Relaxed crystal structures

Mg2NiHg (Fm-3m), relaxed in HSE06:
{"group": "Fm-3m", "cell": {"a": 6.473}, "sites": [["Mg", "8c", 0.25, 0.25, 0.25], ["Ni", "4a", 0, 0, 0], ["Hg", "4b", 0.5, 0.5, 0.5]]}

MgNiSb (F-43m), relaxed in HSE06:
{"group": "F-43m", "cell": {"a": 6.022}, "sites": [["Mg", "4b", 0.5, 0.5, 0.5], ["Ni", "4c", 0.25, 0.25, 0.25], ["Sb", "4a", 0, 0, 0]]}

Mg2NiZn3 (R-3m), relaxed in HSE06:
{"group": "R-3m", "cell": {"a": 5.083, "c": 12.384}, "sites": [["Mg", "6c", 0, 0, 0.3713], ["Ni", "3a", 0, 0, 0], ["Zn", "9d", 0.5, 0, 0.5]]}

Mg2NiCu2Si (C2/m), relaxed in HSE06:
{"group": "C2/m", "cell": {"a": 8.737, "b": 5.024, "c": 4.697, "beta": 126.07}, "sites": [["Mg", "4i", 0.6303, 0, 0.378], ["Ni", "2a", 0, 0, 0], ["Si", "2c", 0, 0, 0.5], ["Cu", "4e", 0.25, 0.25, 0]]}

MgTiNi2Sb2 (I-42d), relaxed in HSE06:
{"group": "I-42d", "cell": {"a": 5.932, "c": 11.899}, "sites": [["Mg", "4a", 0, 0, 0], ["Ti", "4b", 0, 0, 0.5], ["Ni", "8d", 0.2678, 0.25, 0.125], ["Sb", "8c", 0, 0, 0.2473]]}

Mg2NiCuZn2 (C2/m), relaxed in HSE06:
{"group": "C2/m", "cell": {"a": 8.665, "b": 5.034, "c": 5.118, "beta": 126.44}, "sites": [["Mg", "4i", 0.6315, 0, 0.3759], ["Ni", "2a", 0, 0, 0], ["Cu", "2c", 0, 0, 0.5], ["Zn", "4e", 0.25, 0.25, 0]]}

Mg2NiZn2Ge (C2/m), relaxed in HSE06:
{"group": "C2/m", "cell": {"a": 8.783, "b": 5.146, "c": 4.927, "beta": 122.47}, "sites": [["Mg", "4i", 0.626, 0, 0.3697], ["Ni", "2a", 0, 0, 0], ["Ge", "2c", 0, 0, 0.5], ["Zn", "4e", 0.25, 0.25, 0]]}

MgNi2Sn (Fm-3m), relaxed in HSE06:
{"group": "Fm-3m", "cell": {"a": 6.11}, "sites": [["Mg", "4b", 0.5, 0.5, 0.5], ["Ni", "8c", 0.25, 0.25, 0.25], ["Sn", "4a", 0, 0, 0]]}

LiMgNiZn3 (R3m), relaxed in HSE06:
{"group": "R3m", "cell": {"a": 5.099, "c": 12.083}, "sites": [["Li", "3a", 0, 0, 0.372], ["Mg", "3a", 0, 0, 0.629], ["Ni", "3a", 0, 0, -0.0002], ["Zn", "9b", 0.5006, 0.4994, 0.5003]]}

LiMgNiZn3 (P3m1), relaxed in HSE06:
{"group": "P3m1", "cell": {"a": 4.27, "c": 5.358}, "sites": [["Ni", "1a", 0, 0, 0], ["Zn", "1b", "1/3", "2/3", 0.2891], ["Li", "1c", "2/3", "1/3", 0.6027], ["Zn", "1a", 0, 0, 0.4817], ["Mg", "1b", "1/3", "2/3", 0.8014], ["Zn", "1c", "2/3", "1/3", 1.0991]]}

LiMgNiZn3 (P63mc), relaxed in HSE06:
{"group": "P6_3mc", "cell": {"a": 5.09, "c": 8.099}, "sites": [["Li", "2b", "1/3", "2/3", 0.06], ["Mg", "2b", "1/3", "2/3", 0.4555], ["Ni", "2a", 0, 0, 0.0067], ["Zn", "6c", 0.8333, 0.1667, 0.2584]]}

LiMgNiZn3 (C2), relaxed in HSE06:
{"group": "C2", "cell": {"a": 8.735, "b": 5.028, "c": 8.236, "beta": 91.62}, "sites": [["Li", "4c", 0.1676, 0, 0.4383], ["Mg", "4c", 0.1658, 0.0075, 0.0738], ["Ni", "4c", 0.0818, 0.2489, 0.7608], ["Zn", "2a", 0, 0.4851, 0], ["Zn", "2b", 0, 0.4389, 0.5], ["Zn", "4c", 0.0792, 0.7592, 0.7413], ["Zn", "4c", 0.1778, 0.5127, 0.2593]]}
